Relaxed structures: Ti3Cu on amorphous SiO2

The learned potential PET-MAD made the oxide and the electrode by melting and quenching. DFT then relaxed the atoms toward forces of 0.1 eV/Å.

A periodic stack of oxide and electrode (Cu19O68Si34Ti56), relaxed in r2SCAN:
177
Lattice="10.5 0 0 0 10.5 0 0 0 25.6989" pbc="T T T"
O 3.452 7.777 0.046
O 1.363 5.962 0.108
Si 1.839 7.521 0.068
Si 5.026 1.257 0.151
O 3.547 1.861 0.28
O 7.881 3.641 0.342
O 6.085 7.838 0.402
O 4.851 10.146 0.35
O 8.431 9.123 0.544
Si 2.424 2.935 0.674
Si 4.666 8.58 0.762
Si 7.46 8.047 1.241
O 1.26 8.579 1.167
O 6.059 1.831 1.257
O 1.272 2.183 1.528
O 8.332 6.678 1.506
Si 7.466 2.591 1.553
O 3.132 4.051 1.634
O 8.608 1.454 1.828
O 4.446 8.432 2.374
Si 1.077 9.279 2.632
O 10.032 9.802 2.739
O 7.024 8.447 2.752
O 1.95 0.141 2.986
O 7.199 3.315 2.997
Si 8.637 6.276 3.031
Si 9.254 0.689 3.118
Si 1.411 1.709 3.065
Si 3.252 4.126 3.252
O 9.833 5.132 3.3
Si 5.586 8.552 3.538
O 1.526 8.063 3.603
O 10.425 1.666 3.73
O 2.859 5.662 3.662
O 2.332 2.854 3.804
O 4.751 3.891 3.777
O 7.338 5.84 3.905
O 9.387 7.29 4.127
O 5.576 10.046 4.114
O 8.126 0.429 4.238
Si 6.167 3.31 4.265
Si 2.217 6.909 4.48
Si 10.11 5.933 4.733
O 5.397 7.495 4.723
O 6.014 1.859 4.929
Si 6.66 0.386 4.954
O 1.054 6.141 5.359
Si 7.469 5.558 5.519
O 6.696 4.128 5.606
O 3.097 7.707 5.576
O 9.11 5.273 5.859
Cu 1.729 0.852 6.05
Si 4.69 7.223 6.249
O 6.84 10.249 6.432
Cu 9.936 1.614 6.606
O 7.062 6.675 6.559
Ti 3.011 9.159 7.085
Cu 4.467 5.379 7.638
Ti 1.267 2.94 7.811
Ti 8.311 10.306 7.787
Ti 3.432 1.236 7.924
Ti 9.794 4.826 7.906
Ti 5.486 9.919 7.962
Ti 0.871 0.05 8.223
Ti 6.346 3.411 8.196
Ti 1.772 5.744 8.164
Ti 7.128 6.7 8.505
Cu 4.445 7.615 8.704
Cu 1.572 8.086 8.793
Ti 9.405 2.301 8.989
Cu 3.283 3.85 9.105
Ti 9.564 8.294 9.204
Ti 7.026 1.196 9.749
Ti 8.128 4.497 9.934
Ti 3.316 9.791 9.877
Ti 5.402 5.188 10.049
Ti 6.95 9.011 10.105
Cu 9.537 0.085 10.238
Ti 4.554 2.069 10.241
Ti 0.718 4.072 10.229
Ti 1.555 1.524 10.257
Ti 10.354 6.387 10.392
Ti 2.737 6.644 10.601
Cu 0.946 9.082 10.916
Ti 4.913 7.677 11.332
Ti 7.668 6.643 11.389
Cu 9.553 2.29 11.532
Ti 6.836 2.93 11.791
Ti 3.36 3.996 11.825
Ti 5.33 0.075 11.934
Cu 9.088 8.678 11.875
Ti 7.949 0.351 12.266
Cu 2.983 1.417 12.306
Cu 1.325 5.289 12.44
Ti 9.269 4.498 12.75
Ti 5.678 5.256 12.78
Ti 2.903 9.478 12.787
Ti 0.393 0.287 12.854
Ti 0.336 7.627 13.185
Ti 6.596 8.43 13.314
Ti 3.141 6.813 13.491
Ti 5.012 2.539 13.573
Ti 1.086 2.947 13.597
Ti 8.976 1.944 14.193
Ti 6.424 0.393 14.568
Ti 8.37 6.52 14.586
Ti 9.133 9.61 14.622
Ti 3.521 4.363 14.679
Cu 0.912 5.64 14.761
Ti 7.067 4.035 14.882
Ti 3.124 1.119 14.986
Ti 4.397 8.825 15.066
Ti 1.635 8.975 15.122
Ti 5.529 6.319 15.349
Ti 0.523 1.076 15.625
Ti 9.626 4.097 15.693
Cu 5.325 2.334 16.138
Cu 1.731 3.508 16.097
Ti 10.197 7.38 16.114
Ti 7.209 8.548 16.097
Ti 2.897 6.544 16.253
Ti 8.02 1.02 16.583
Cu 5.259 10.459 16.813
Cu 9.886 9.676 17.077
Cu 7.177 3.453 17.241
Ti 7.501 5.988 17.163
Cu 2.981 9.383 17.152
Ti 4.793 4.766 17.47
Ti 5.083 7.434 17.708
O 4.154 4.324 19.346
O 2.929 1.967 19.566
O 2.781 9.75 19.574
O 4.744 7.728 19.718
O 7.394 0.539 19.817
Si 4.762 5.907 20.004
O 9.48 9.232 20.007
Si 3.906 3.04 20.284
Si 4.049 9.026 20.332
Si 2.423 0.666 20.351
O 5.39 2.395 20.383
O 5.082 10.274 20.388
O 0.819 0.713 20.46
Si 6.081 1 20.682
Si 8.137 9.894 20.708
O 3.432 5.999 21.084
Si 10.403 10.07 21.107
O 5.95 5.514 21.194
O 7.06 8.895 21.384
O 3.238 3.501 21.683
O 9.076 0.17 21.843
O 3.148 0.678 21.836
O 3.52 8.653 21.819
O 0.752 9.193 22.144
O 6.646 1.099 22.197
Si 3.184 5.001 22.349
Si 5.922 5.702 22.841
Si 3.628 9.933 22.811
Si 6.444 8.724 22.9
O 5.813 7.288 23.086
O 1.785 5.228 23.189
O 4.493 5.08 23.347
O 5.194 9.761 23.3
O 7.998 2.907 23.515
Si 7.024 1.633 23.668
Si 0.997 9.33 23.738
O 7.186 5.234 23.815
O 7.79 8.814 23.789
O 2.479 10.006 23.966
O 1.168 7.865 24.336
O 5.595 1.808 24.427
Si 8.257 4.174 24.497
O 9.832 4.704 24.453
O 10.204 9.999 24.451
Si 0.982 4.898 24.593
O 7.86 0.685 24.679
Si 8.624 9.783 24.774
O 1.677 3.519 25.081

A periodic stack of oxide and electrode (Cu19O68Si34Ti56), relaxed in r2SCAN:
177
Lattice="10.5 0 0 0 10.5 0 0 0 26.3234" pbc="T T T"
O 3.61 0.486 0.015
O 2.487 4.141 0.756
O 10.136 8.232 0.951
O 5.297 9.204 0.973
Si 0.363 6.811 1.294
Si 6.633 8.365 1.273
Si 4.1 10.211 1.314
O 7.858 9.398 1.532
O 9.829 5.689 1.878
O 2.844 9.367 1.882
O 1.426 1.988 2.019
Si 9.385 9.221 2.013
O 9.99 0.216 2.215
Si 2.171 3.439 2.197
O 4.647 0.788 2.377
O 9.543 2.98 2.384
O 1.464 7.177 2.43
O 6.443 7.474 2.615
Si 10.479 1.675 2.709
Si 10.003 4.466 2.944
Si 2.624 8.158 2.931
O 3.55 3.136 2.994
O 1.142 4.33 3.101
O 3.932 7.26 3.102
O 9.474 8.373 3.402
Si 4.234 1.781 3.563
Si 5.368 7.379 3.854
O 9.159 4.787 4.274
O 0.155 1.708 4.356
O 5.569 2.126 4.391
O 2.298 8.892 4.366
O 3.182 0.983 4.519
O 5.286 8.727 4.825
O 5.555 6.181 4.878
Si 9.167 8.655 4.955
O 9.262 10.239 5.125
Si 2.634 10.187 5.268
O 7.67 8.239 5.389
Si 10.358 0.768 5.632
O 6.861 4.061 5.639
Si 6.298 2.524 5.765
Si 8.425 4.841 5.759
O 10.056 7.849 6.027
O 1.248 0.034 6.068
O 7.632 1.685 6.126
Si 6.252 8.682 6.261
O 9.242 3.602 6.599
O 3.483 9.849 6.614
Ti 6.053 5.787 6.689
O 5.311 2.207 7.036
O 9.906 1.276 7.112
Ti 8.373 7.004 7.126
Ti 3.72 7.828 7.106
Si 8.551 2.257 7.405
Cu 3.829 3.846 7.546
Ti 5.008 0.196 7.769
Ti 0.375 7.771 7.833
Ti 2.097 10.094 8.247
Ti 9.492 4.733 8.258
Ti 1.843 5.256 8.569
Ti 5.957 8.062 8.617
Cu 2.078 2.203 8.733
Ti 5.922 2.996 8.915
Ti 4.503 5.781 9.072
Ti 10.055 0.898 9.248
Cu 8.627 8.434 9.324
Ti 2.474 7.604 9.359
Ti 7.208 5.699 9.458
Cu 8.355 2.764 9.636
Ti 6.975 0.055 9.708
Cu 3.394 3.635 9.981
Ti 10.311 6.358 10.242
Ti 4.016 9.405 10.245
Ti 0.459 9.073 10.317
Ti 4.54 1.382 10.532
Ti 0.608 3.628 10.453
Ti 1.769 0.825 10.94
Ti 5.146 7.051 11.281
Cu 7.775 7.429 11.445
Ti 5.53 4.221 11.52
Ti 2.52 5.785 11.487
Ti 8.492 4.616 11.578
Ti 8.729 9.831 11.812
Ti 7.034 1.754 11.884
Ti 9.858 1.877 11.998
Cu 2.325 8.434 12.082
Ti 6.052 9.578 12.141
Ti 2.774 3.096 12.346
Cu 10.014 7.446 12.561
Ti 3.466 0.124 12.989
Ti 0.43 4.646 12.982
Cu 6.605 6.002 13.035
Ti 0.518 9.848 13.282
Cu 5.004 2.402 13.409
Ti 4.303 7.726 13.705
Ti 7.456 3.518 13.912
Ti 3.918 4.957 13.874
Ti 8.669 0.836 14.135
Ti 1.306 1.635 14.152
Ti 1.462 6.965 14.194
Ti 7.548 8.47 14.226
Ti 8.825 5.98 14.464
Ti 5.947 0.401 14.683
Cu 9.855 3.443 14.847
Cu 1.921 4.053 15.121
Cu 9.882 8.383 15.108
Ti 2.589 9.416 15.268
Ti 6.129 5.745 15.491
Ti 3.523 2.01 15.569
Cu 10.498 0.149 16.011
Ti 3.233 6.648 16.037
Ti 5.421 8.579 16.047
Ti 6.172 2.709 16.088
Ti 0.267 5.589 16.202
Cu 8.648 1.986 16.391
Cu 4.151 4.315 16.593
Ti 7.736 10.165 16.612
Ti 7.92 7.28 16.827
Ti 0.594 2.544 16.885
Ti 8.24 4.552 16.927
Ti 0.945 8.298 16.981
Cu 2.231 0.486 17.168
Ti 5.029 0.676 17.633
Cu 3.593 8.844 17.689
Ti 5.311 6.435 18.106
Cu 6.192 8.861 18.325
O 0.351 3.076 18.866
O 8.553 4.5 19.237
Si 7.467 5.854 19.573
O 4.384 6.215 19.751
O 4.764 1.059 19.917
Si 10.005 4.17 19.871
O 0.254 8.255 20.133
O 0.22 0.502 20.188
Si 0.641 2.05 20.205
O 2.215 2.183 20.408
O 0.226 5.543 20.367
O 8.491 6.861 20.409
O 4.387 3.704 20.456
Si 3.788 2.27 20.653
O 6.547 5.193 20.807
Si 10.034 6.948 20.844
Si 4.916 5.197 20.867
Si 0.236 9.624 21.045
O 10.168 3.05 21.074
Si 4.934 0.333 21.449
O 4.157 9.422 21.55
O 9.324 9.546 21.884
O 1.547 9.557 22.004
O 4.039 1.555 22.1
O 6.34 0.302 22.247
O 4.365 5.423 22.385
O 10.124 7.23 22.477
Si 2.968 9.102 22.642
O 2.995 7.55 23.075
Si 9.257 8.467 23.145
O 0.072 1.566 23.373
Si 3.943 6.345 23.641
O 7.892 7.763 23.672
Si 6.487 0.41 23.892
O 3.295 9.979 23.952
O 7.997 0.925 24.245
O 5.324 6.979 24.243
O 9.799 9.496 24.32
Si 9.609 0.632 24.381
O 5.236 1.292 24.462
O 6.218 9.46 24.541
O 2.503 1.895 24.555
Si 0.922 2.223 24.668
Si 6.593 7.893 24.667
Si 3.689 0.814 24.774
O 3.096 5.48 24.755
O 0.935 3.828 24.975
O 10.415 1.322 25.672
Si 1.915 4.912 25.746
O 6.946 7.543 26.218
O 1.055 6.193 26.276

A periodic stack of oxide and electrode (Cu19O68Si34Ti56), relaxed in r2SCAN:
177
Lattice="10.5 0 0 0 10.5 0 0 0 26.7498" pbc="T T T"
Si 3.016 5.359 0.119
O 0.338 9.839 0.052
O 0.827 1.853 0.539
O 1.442 5.455 0.587
Si 0.446 6.743 0.753
Si 1.685 9.394 0.85
O 6.561 8.91 1.008
O 3.931 4.603 1.257
Si 4.179 2.986 1.411
O 1.39 7.909 1.369
O 9.69 6.636 1.786
Si 1.5 1.554 1.991
O 1.871 10.469 2.042
O 2.842 2.42 2.114
O 5.406 2.481 2.358
Si 6.796 9.371 2.527
O 7.159 0.472 2.583
O 0.442 1.967 3.142
O 8.051 8.455 3.062
Si 9.198 7.31 3.183
Si 6.351 1.647 3.396
O 5.375 9.195 3.353
O 0.024 7.86 3.969
O 8.652 6.085 4.102
O 7.268 2.747 4.167
O 3.271 0.469 4.449
Si 0.25 2.559 4.629
O 10.491 4.171 4.562
Si 4.661 10.078 4.557
O 5.716 0.829 4.654
O 2.151 6.323 4.847
Si 9.472 5.255 5.213
Si 0.934 7.356 5.211
O 9.423 1.964 5.387
O 1.507 2.152 5.511
Si 8.018 2.763 5.592
O 4.494 4.958 5.699
Si 2.837 1.3 5.801
O 4.335 9.115 5.804
O 8.342 4.357 5.999
Si 3.147 5.814 6.037
O 1.568 8.611 5.963
O 10.358 6.352 6.099
O 3.972 2.357 6.271
Si 2.998 8.917 6.849
O 2.633 0.196 6.982
O 7.37 2.28 6.982
Si 4.127 3.842 6.97
O 2.547 4.59 6.98
O 3.409 7.11 6.99
Ti 7.798 4.305 8.189
Ti 8.873 1.428 8.251
Ti 9.794 6.39 8.412
Ti 9.307 9.076 8.403
Ti 7.153 7.271 8.521
Ti 6.064 2.047 8.65
Cu 10.239 3.759 8.875
Cu 5.166 4.445 8.902
Ti 3.304 7.484 9.003
Cu 1.925 4.952 9.077
Ti 2.5 10.294 9.082
Cu 0.777 1.778 9.556
Cu 0.817 8.314 9.633
Ti 3.284 2.868 10.008
Ti 7.403 10.267 10.047
Ti 8.304 2.45 10.376
Cu 9.28 5.126 10.546
Ti 6.783 5.59 10.532
Ti 8.71 7.776 10.699
Ti 9.996 10.456 10.675
Ti 4.63 0.497 10.865
Ti 5.627 8.109 10.931
Ti 3.958 5.59 11.032
Ti 1.329 6.364 11.088
Ti 5.723 3.04 11.273
Ti 2.855 8.833 11.387
Ti 0.825 3.741 11.462
Ti 2.103 1.038 11.691
Cu 0.448 8.588 12.195
Cu 9.896 1.969 12.458
Ti 7.426 1.124 12.63
Ti 7.954 3.92 12.616
Ti 3.384 3.488 12.77
Ti 9.67 6.057 12.94
Ti 8.414 9.245 13.007
Ti 6.963 6.999 13.091
Cu 5.465 5.048 13.184
Ti 5.561 9.498 13.282
Ti 4.035 7.167 13.365
Cu 4.266 1.201 13.484
Ti 2.691 9.72 13.829
Ti 0.099 0.161 13.914
Ti 1.759 5.556 13.86
Cu 1.607 2.257 13.998
Cu 5.942 2.844 13.96
Ti 10.071 3.533 14.539
Ti 0.555 8.012 14.622
Cu 8.456 7.31 15.123
Ti 8.325 1.61 15.239
Ti 7.515 4.576 15.237
Ti 5.62 6.951 15.498
Ti 7.027 9.383 15.637
Ti 4.584 4.309 15.673
Ti 5.794 1.176 15.808
Ti 3.204 1.668 15.835
Ti 10.346 5.867 15.856
Ti 4.125 9.418 15.925
Cu 9.487 9.619 16.004
Ti 1.718 3.979 16.345
Ti 2.676 6.975 16.262
Cu 1.558 9.72 16.26
Ti 0.231 1.352 16.487
Ti 9.203 3.49 17.142
Cu 8.095 8.039 17.448
Ti 6.836 5.72 17.468
Ti 7.913 0.62 17.748
Ti 6.381 3.008 17.655
Ti 0.217 8.074 17.702
Cu 4.206 5.661 17.771
Ti 5.338 8.121 17.803
Cu 2.274 0.867 18.02
Cu 1.666 5.622 18.14
Ti 4.789 0.407 18.23
Ti 3.564 3.183 18.243
Ti 2.705 8.884 18.407
Si 0.966 2.742 18.519
O 7.544 1.895 19.29
O 5.09 2.334 19.306
O 0.976 8.659 19.482
O 0.148 2.939 20.009
Si 6.287 1.824 20.309
O 5.876 0.236 20.605
Si 0.693 8.441 21.056
O 0.64 6.837 21.294
O 1.809 4.456 21.44
Si 0.571 3.365 21.476
O 9.79 9.114 21.515
O 6.4 2.57 21.754
O 1.951 9.016 21.937
Si 5.808 9.917 22.042
Si 1.669 5.909 22.138
O 4.598 8.859 22.091
O 9.869 4.102 22.333
O 3.09 6.678 22.26
O 7.216 9.139 22.274
O 1.066 2.108 22.4
Si 3.204 8.257 22.651
Si 8.774 9.154 22.77
O 5.523 0.573 23.157
Si 6.099 2.099 23.296
O 8.974 0.028 23.597
O 0.996 5.712 23.612
O 9.137 7.912 23.744
Si 10.261 4.661 23.822
Si 1.272 2.154 24.003
O 5.155 3.124 24.11
O 7.418 1.987 24.219
O 3.064 8.36 24.256
O 2.83 2.243 24.368
O 0.372 3.381 24.62
O 9.049 5.425 24.582
Si 8.159 0.693 24.829
O 0.818 0.824 24.773
Si 9.045 6.989 25.068
Si 3.929 3.077 25.174
O 3.261 4.513 25.504
O 5.278 8.427 25.541
O 7.216 10.057 25.464
Si 3.7 8.245 25.734
O 7.704 7.443 25.864
O 9.089 1.206 26.04
O 10.325 7.129 26.058
Si 0.137 0.836 26.232
Si 6.722 8.702 26.172
O 3.497 6.846 26.509
O 4.37 2.437 26.622
O 3.006 9.388 26.659

A periodic stack of oxide and electrode (Cu19O68Si34Ti56), relaxed in r2SCAN:
177
Lattice="10.5 0 0 0 10.5 0 0 0 25.8287" pbc="T T T"
Si 1.426 2.18 0.114
Si 7.482 4.009 0.162
O 6.216 5.019 0.196
O 3.361 8.615 0.382
Si 4.696 5.309 0.682
O 8.807 4.643 0.877
O 2.774 2.269 0.982
O 0.189 2.777 0.985
O 7.188 2.715 1.092
O 8.124 8.828 1.294
O 4.56 6.651 1.571
Si 10.113 4.115 1.678
O 4.325 4.158 1.733
O 0.742 5.272 1.656
Si 3.555 7.881 1.832
Si 3.82 2.698 2.114
O 5.116 1.724 2.22
O 2.093 7.418 2.341
Si 6.545 2.416 2.528
O 9.946 7.363 2.599
Si 9.016 8.682 2.62
Si 0.822 6.522 2.684
O 10 9.969 2.716
O 4.159 8.804 3.006
O 9.865 3.864 3.308
O 7.536 1.427 3.373
O 1.234 1.254 3.494
O 6.391 3.74 3.502
O 3.257 2.769 3.625
O 8.039 8.743 3.892
Si 0.204 0.127 3.985
O 0.938 5.823 4.158
Si 2.15 2.081 4.549
Si 0.23 4.427 4.589
Si 4.601 8.931 4.561
O 5.192 10.429 4.739
Si 8.155 1.546 4.849
O 5.792 7.87 4.906
O 0.971 9.567 4.911
O 9.612 0.906 4.951
O 1.278 3.317 5.147
Si 6.366 3.669 5.133
Si 7.402 7.967 5.16
O 8.246 6.581 5.307
O 5.398 2.412 5.514
O 7.94 3.067 5.466
O 3.338 8.861 5.584
O 2.627 1.025 5.722
Si 5.652 0.88 5.939
O 7.304 0.716 5.973
O 9.923 4.741 5.988
O 6.054 4.904 6.049
Si 2.095 9.853 6.117
O 7.708 8.798 6.528
Si 8.933 6.056 6.748
O 5.052 0.568 7.391
Ti 8.808 10.362 7.391
Ti 8.733 3.525 7.548
Ti 0.739 4.906 7.853
Ti 6.385 5.269 7.922
Ti 3.197 1.168 8.1
Cu 0.4 2.206 8.112
Cu 0.874 10.215 8.064
Ti 7.421 7.974 8.301
Ti 0.083 7.884 8.513
Cu 3.089 6.001 8.566
Ti 2.947 8.799 8.731
Cu 5.101 7.36 9.014
Ti 8.963 5.851 9.094
Ti 5.784 10.13 9.066
Cu 8.712 1.691 9.36
Cu 5.156 2.516 9.431
Ti 8.72 9.637 9.783
Ti 2.389 3.485 9.869
Cu 7.425 3.824 9.979
Ti 4.85 4.919 10.136
Ti 0.957 1.146 10.179
Ti 10.133 3.769 10.263
Ti 1.394 6.191 10.277
Ti 3.683 0.223 10.663
Ti 7.019 6.569 10.744
Ti 1.19 9.127 10.836
Ti 6.865 1.389 11.098
Ti 4.083 7.896 11.273
Ti 9.605 7.573 11.364
Ti 6.633 9.198 11.626
Ti 4.2 2.648 11.81
Cu 9.395 0.1 11.871
Ti 3.872 5.252 12.402
Ti 1.268 4.372 12.507
Ti 9.003 5.31 12.573
Ti 1.851 1.588 12.697
Ti 9.53 2.485 12.678
Ti 6.614 3.753 12.652
Ti 1.646 7.296 12.753
Cu 2.809 9.645 12.868
Ti 6.394 6.622 13.065
Ti 5.092 0.411 13.156
Cu 7.699 0.922 13.541
Ti 8.338 8.779 13.731
Ti 0.31 10.078 13.895
Ti 4.701 8.211 14.137
Ti 3.303 3.366 14.386
Cu 0.109 4.678 14.755
Ti 2.933 6.092 14.771
Ti 0.09 7.317 14.816
Ti 8.336 3.535 15.026
Ti 5.608 4.928 14.986
Cu 8.242 6.247 14.972
Cu 2.289 8.628 14.98
Ti 3.114 0.662 15.143
Ti 0.782 2.199 15.082
Ti 5.932 2.209 15.058
Ti 6.407 9.953 15.429
Ti 8.952 0.947 15.985
Ti 6.387 7.303 16.387
Ti 8.917 8.766 16.392
Ti 0.881 10.065 16.549
Cu 1.794 4.54 16.601
Cu 4.139 3.246 16.746
Ti 4.06 8.97 16.713
Cu 7.602 4.885 16.883
Ti 10.006 5.891 16.871
Cu 1.828 7.187 16.927
Cu 4.89 0.99 17.172
Ti 4.21 6.046 17.26
Ti 9.933 3.145 17.447
Ti 2.064 1.833 17.559
Ti 7.252 2.438 17.705
Cu 7.066 10.349 17.708
O 6.117 6.308 18.159
Si 2.932 4.173 18.586
Ti 9.428 0.829 18.799
O 0.617 2.235 19.014
O 4.313 4.973 19.232
O 6.892 3.982 19.404
Si 5.899 5.304 19.417
O 1.873 4.401 19.856
Si 8.241 3.133 20.1
O 9.688 4.04 20.093
Si 0.687 3.375 20.227
O 9.579 0.879 20.74
O 6.135 6.041 20.815
O 8.542 7.19 20.942
O 0.256 9.014 20.996
O 1.031 2.859 21.732
O 7.924 3.196 21.744
Si 9.68 8.022 21.74
Si 7.237 6.669 21.791
Si 10.074 10.335 21.812
O 6.558 7.927 22.53
O 8.963 9.309 22.505
O 10.384 7.036 22.805
O 7.734 5.577 22.865
O 0.364 0.46 23.097
Si 0.98 3.666 23.144
Si 8.343 4.082 23.05
O 2.079 4.871 23.086
O 9.946 4.162 23.278
O 2.998 7.272 23.811
O 4.619 9.396 23.83
Si 6.04 8.54 23.91
Si 2.447 5.838 24.322
Si 0.116 7.389 24.372
O 1.431 2.899 24.495
O 7.742 3.537 24.464
O 0.919 8.795 24.499
Si 0.374 10.309 24.595
Si 3.918 8.219 24.74
O 7.134 9.339 24.737
O 5.357 7.396 24.879
O 1.014 6.217 25.025
O 9.184 7.612 25.097
O 3.544 5.234 25.349
O 9.424 10.274 25.303
O 1.309 0.617 25.607
Si 8.464 9.007 25.556

A periodic stack of oxide and electrode (Cu19O68Si34Ti56), relaxed in r2SCAN:
177
Lattice="10.5 0 0 0 10.5 0 0 0 26.1568" pbc="T T T"
Si 1.063 0.221 0.111
O 6.039 4.328 0.15
Si 1.142 5.81 0.442
O 1.745 1.604 0.7
Si 0.775 2.919 0.819
O 7.738 9.526 0.968
O 5.262 7.817 1.067
O 1.275 4.39 1.221
O 1.254 9.552 1.211
O 0.854 6.962 1.544
Si 5.923 4.924 1.625
O 7.184 6.006 1.828
O 10.067 2.549 1.857
O 4.484 5.585 1.982
Si 1.517 8.283 2.194
Si 4.492 7.188 2.341
O 3.059 7.903 2.442
Si 7.914 9.744 2.561
O 9.442 10.239 2.803
O 6.474 4.011 2.888
O 6.857 0.394 3.008
O 9.111 4.619 3.154
Si 7.625 5.172 3.179
Si 9.834 3.206 3.319
O 7.651 8.499 3.594
O 0.879 8.723 3.63
O 5.261 7.397 3.736
O 1.186 0.874 3.876
O 0.79 3.502 3.944
Si 0.121 10.13 3.909
O 9.082 2.237 4.376
Si 6.367 0.597 4.535
O 7.42 6.06 4.489
Si 6.688 7.537 4.513
O 5.33 1.845 4.632
Si 1.346 2.24 4.774
O 2.85 2.712 5.039
O 5.542 9.779 5.039
O 9.912 10.256 5.388
O 7.581 0.778 5.563
Si 4.083 1.913 5.642
Si 9.154 1.239 5.721
O 3.541 0.44 6.057
O 0.401 2.01 6.098
O 6.541 7.688 6.128
Si 4.677 9.764 6.47
O 4.571 2.678 7.023
Cu 0.35 6.393 7.221
Cu 10.365 8.883 7.188
O 5.692 0.311 7.445
O 8.957 1.508 7.415
Cu 7.305 5.078 7.431
Cu 2.852 6.328 7.479
Ti 5.475 7.128 7.586
Ti 0.195 2.4 8.068
Si 5.075 1.648 8.355
Ti 4.486 4.348 8.356
Ti 3.276 8.568 8.46
Ti 7.673 2.573 8.629
Cu 1.626 4.599 8.562
Ti 8.281 7.553 8.706
Ti 9.109 0.016 8.91
Ti 9.569 4.914 8.911
Ti 1.255 10.446 8.958
Ti 6.374 9.898 9.206
Ti 0.532 7.706 9.28
Ti 2.761 2.48 9.574
Cu 3.828 0.245 9.781
Ti 6.784 5.252 9.777
Ti 2.765 6.404 10.182
Ti 5.163 7.658 10.325
Ti 5.47 2.549 10.532
Ti 0.032 1.508 10.738
Ti 8.612 3.53 11.012
Ti 1.111 3.985 11.1
Ti 9.194 6.308 11.064
Ti 2.386 9.026 11.089
Ti 7.772 0.857 11.222
Ti 4.22 4.75 11.311
Ti 7.476 8.484 11.342
Ti 10.129 9.372 11.301
Ti 2.458 1.294 11.949
Ti 5.199 10.372 11.875
Ti 6.569 5.986 12.436
Ti 0.94 7.224 12.594
Ti 6.689 3.067 12.846
Ti 3.769 7.453 12.771
Cu 10.273 4.859 12.97
Cu 2.288 5.062 13.098
Ti 9.397 2.216 13.175
Ti 4.094 2.663 13.257
Ti 8.81 10.077 13.638
Ti 8.717 7.237 13.661
Ti 1.338 9.971 13.653
Cu 4.611 5.258 13.936
Cu 3.889 9.915 13.915
Ti 6.339 8.582 13.98
Ti 1.14 2.601 14.188
Ti 8.154 4.643 14.28
Ti 6.517 0.894 14.52
Cu 2.039 6.833 14.923
Cu 6.402 6.228 15.199
Cu 4.224 7.669 15.308
Ti 5.579 3.285 15.445
Ti 10.371 8.28 15.378
Ti 3.135 1.411 15.546
Ti 2.711 4.275 15.482
Ti 0.016 4.857 15.516
Ti 10.345 0.5 15.858
Ti 8.422 2.598 15.929
Ti 2.208 9.377 16.228
Ti 7.798 9.63 16.227
Ti 4.954 9.955 16.256
Cu 4.412 5.707 16.641
Ti 8.584 6.527 16.579
Cu 6.132 7.692 17.029
Ti 1.151 2.716 17.178
Ti 1.233 6.404 17.305
Ti 6.354 1.521 17.385
Cu 4.079 3.231 17.417
Ti 6.606 4.641 17.549
Cu 10.103 8.866 17.63
Si 9.321 4.264 17.726
Cu 3.776 8.097 17.801
Ti 3.318 0.715 18.225
Cu 5.732 9.646 18.478
O 2.052 6.677 18.943
O 1.925 2.071 18.983
O 6.807 5.052 19.316
O 9.302 4.094 19.43
Si 8.077 4.774 20.275
Si 1.738 1.651 20.543
Si 2.227 6.623 20.536
O 2.771 0.307 20.581
O 0.258 0.938 20.75
O 9.823 8.543 20.802
O 3.171 5.342 20.903
O 8.658 6.174 20.852
O 2.875 8.086 20.931
O 0.807 6.422 21.288
Si 10.209 10.02 21.438
O 2.263 2.862 21.543
O 7.497 3.813 21.456
Si 9.826 7.045 21.529
Si 2.584 9.519 21.616
O 4.82 3.422 21.902
Si 3.329 4.105 21.951
O 8.803 10.361 22.138
O 1.071 9.601 22.231
Si 6.364 3.161 22.405
O 6.762 1.567 22.577
O 3.485 9.756 22.93
O 9.549 6.964 23.129
Si 8.064 0.814 23.204
O 3.082 4.884 23.4
O 9.202 1.903 23.621
O 6.459 3.823 23.859
O 2.437 7.58 23.906
Si 2.856 9.134 24.303
Si 3.179 6.184 24.396
O 7.776 10.469 24.564
Si 9.269 6.639 24.699
O 4.714 6.602 24.752
O 8.066 5.557 24.941
O 1.719 10.119 24.908
O 6.544 8.346 25.042
Si 9.463 2.11 25.2
Si 7.236 4.18 25.213
O 9.049 8.118 25.348
O 0.033 5.963 25.44
O 4.018 9.071 25.406
O 0.196 3.112 25.462
Si 5.133 7.919 25.626
Si 7.829 9.164 25.552
O 8.136 2.908 25.729
O 10.017 0.691 25.886
O 2.563 5.899 25.853
